Relaxed structures from a DFT study of Au on Si's site in Si3N4 (P63/m)

They can include metastable forms, forms that only their symmetry keeps from distorting, and reference structures, such as a clean host or a free molecule. Many lattices were held, and may come from another functional. Learned potentials proposed many of the starting structures, and made any amorphous part.

A supercell with the defect (1 Au, 96 N and 71 Si atoms, charge -3), relaxed in r2SCAN:
168
Lattice="0 -13.173 0 11.4082 -6.5865 0 -3.8027 6.5865 11.6245" pbc="T T T"
Au 11.216 -17.6 0.329
N 8.594 -15.324 0.731
Si 5.416 -14.705 0.711
Si 2.428 -14.288 0.729
Si 10.051 -14.345 0.726
N 5.232 -12.972 0.724
N 9.008 -11.174 0.72
Si 7.42 -10.506 0.72
N 4.831 -8.802 0.729
N 7.601 -8.791 0.723
N 0.031 -8.601 0.747
Si 1.572 -8.094 0.732
Si 9.182 -8.076 0.726
Si 6.211 -7.762 0.733
N 8.907 -6.379 0.721
N 1.527 -6.318 0.73
Si 3.544 -3.879 0.741
N 3.802 -2.175 0.73
N 1.018 -2.146 0.73
N 1.762 -11.129 0.777
N 5.069 -4.673 0.752
Si 7.823 -15.87 2.166
N 6.218 -15.161 2.183
N 2.426 -13.388 2.214
N 9.94 -13.36 2.191
Si 5.233 -12.033 2.188
Si 9.82 -11.655 2.175
Si 2.299 -11.647 2.23
N 6.641 -11.033 2.169
Si 4.021 -9.267 2.193
N 2.469 -8.523 2.189
N 10.029 -8.531 2.181
N 6.161 -6.809 2.182
Si 1.39 -5.416 2.178
Si 8.941 -5.426 2.212
Si 5.967 -5.082 2.179
N 0 -4.377 2.179
N 7.532 -4.401 2.182
N 2.75 -4.345 2.212
Si 0.205 -2.657 2.178
N 3.9 -10.981 2.29
N 10.239 -17.619 2.382
N 8.597 -15.331 3.637
Si 5.402 -14.703 3.634
Si 10.024 -14.342 3.612
N 5.243 -12.982 3.644
N 9.002 -11.178 3.632
Si -0.227 -10.525 3.614
Si 7.408 -10.512 3.625
N 7.596 -8.802 3.623
Si 1.582 -8.118 3.612
Si 9.178 -8.11 3.641
Si 6.227 -7.746 3.639
N 1.412 -6.378 3.628
N 5.149 -4.636 3.646
N 1.012 -2.165 3.64
Si 2.424 -1.156 3.65
N 1.402 -11.193 3.658
N -0.003 -8.789 3.662
N 4.832 -8.761 3.65
N 8.903 -6.423 3.669
Si 3.583 -3.901 3.651
N 3.806 -2.194 3.669
Si 5.19 -12.022 5.092
Si 2.209 -11.646 5.104
N 3.81 -10.981 5.123
N 6.6 -11.013 5.069
Si 4.011 -9.261 5.088
N 2.428 -8.555 5.08
N -1.408 -6.796 5.075
N 6.188 -6.793 5.091
Si 1.383 -5.439 5.081
Si 8.997 -5.433 5.082
Si -1.578 -5.073 5.07
Si 6.017 -5.07 5.084
N 0.01 -4.391 5.075
N 2.778 -4.409 5.101
N 7.606 -4.391 5.093
Si 0.206 -2.673 5.086
Si 7.813 -2.675 5.081
N -1.376 -1.968 5.091
N 6.221 -1.985 5.097
N 2.397 -0.205 5.104
N -0.998 2.149 5.13
N 8.614 -15.337 6.537
N 5.209 -12.968 6.544
N 9.004 -11.196 6.508
Si 7.412 -10.513 6.524
N -0.008 -8.788 6.54
N 4.816 -8.754 6.537
N 7.606 -8.787 6.516
Si 1.581 -8.118 6.528
Si 9.192 -8.103 6.546
Si -1.381 -7.743 6.526
Si 6.226 -7.745 6.541
N 1.411 -6.39 6.532
N 5.178 -4.614 6.535
Si 3.594 -3.914 6.545
N 1.016 -2.173 6.538
Si 5.39 -1.514 6.544
N 1.383 -11.203 6.566
Si -0.209 -10.508 6.552
N 9.007 -6.381 6.551
N 3.798 -2.198 6.555
Si 2.418 -1.153 6.551
N 6.635 -11.031 7.945
Si 5.214 -12.004 8.013
N 3.812 -10.97 8.022
Si 4.002 -9.244 7.99
N 2.402 -8.583 7.973
N -1.403 -6.792 7.974
N 6.204 -6.781 7.98
Si 1.382 -5.443 7.987
Si -1.591 -5.063 7.972
Si 6.02 -5.064 7.985
N 0.01 -4.396 7.954
N 2.791 -4.428 7.991
N 7.607 -4.382 7.991
Si 0.202 -2.678 7.991
Si 7.815 -2.667 7.992
N -1.374 -1.96 7.995
N 6.225 -1.976 7.993
N 2.39 -0.207 8.001
Si -2.425 1.156 7.999
Si 2.219 1.522 8.016
N -1.039 2.194 7.998
N 0.004 -8.77 9.43
N 7.594 -8.761 9.407
N 4.742 -8.649 9.408
Si -1.376 -7.728 9.439
Si 6.206 -7.732 9.448
N 1.437 -6.396 9.433
N -2.403 -4.598 9.404
N 5.193 -4.594 9.431
Si 3.598 -3.93 9.443
N 1.021 -2.184 9.429
N 3.787 -2.217 9.449
Si 5.375 -1.536 9.445
Si 2.412 -1.167 9.447
N 5.136 0.158 9.426
N 1.312 1.935 9.44
Si -0.234 2.699 9.441
N -2.789 4.43 9.441
Si 7.363 -10.493 9.499
Si 1.614 -8.122 9.453
Si -2.225 -1.52 9.464
N -2.388 0.219 9.454
N 5.997 -10.703 10.498
N 0.067 -4.394 10.804
N 3.625 -11.015 10.936
Si 4.091 -9.346 10.885
N 2.442 -8.586 10.894
N -1.388 -6.786 10.88
N 6.147 -6.769 10.885
Si 1.406 -5.441 10.887
Si 6.02 -5.066 10.89
Si -1.56 -5.04 10.893
N 2.823 -4.442 10.898
N 7.608 -4.374 10.895
Si 0.208 -2.684 10.891
Si 7.813 -2.656 10.901
N 6.223 -1.962 10.9
N -1.345 -1.94 10.891
N 2.333 -0.235 10.903
Si -2.411 1.173 10.907
Si 5.027 1.159 10.861
Si 2.087 1.485 10.918
N -1.048 2.242 10.892
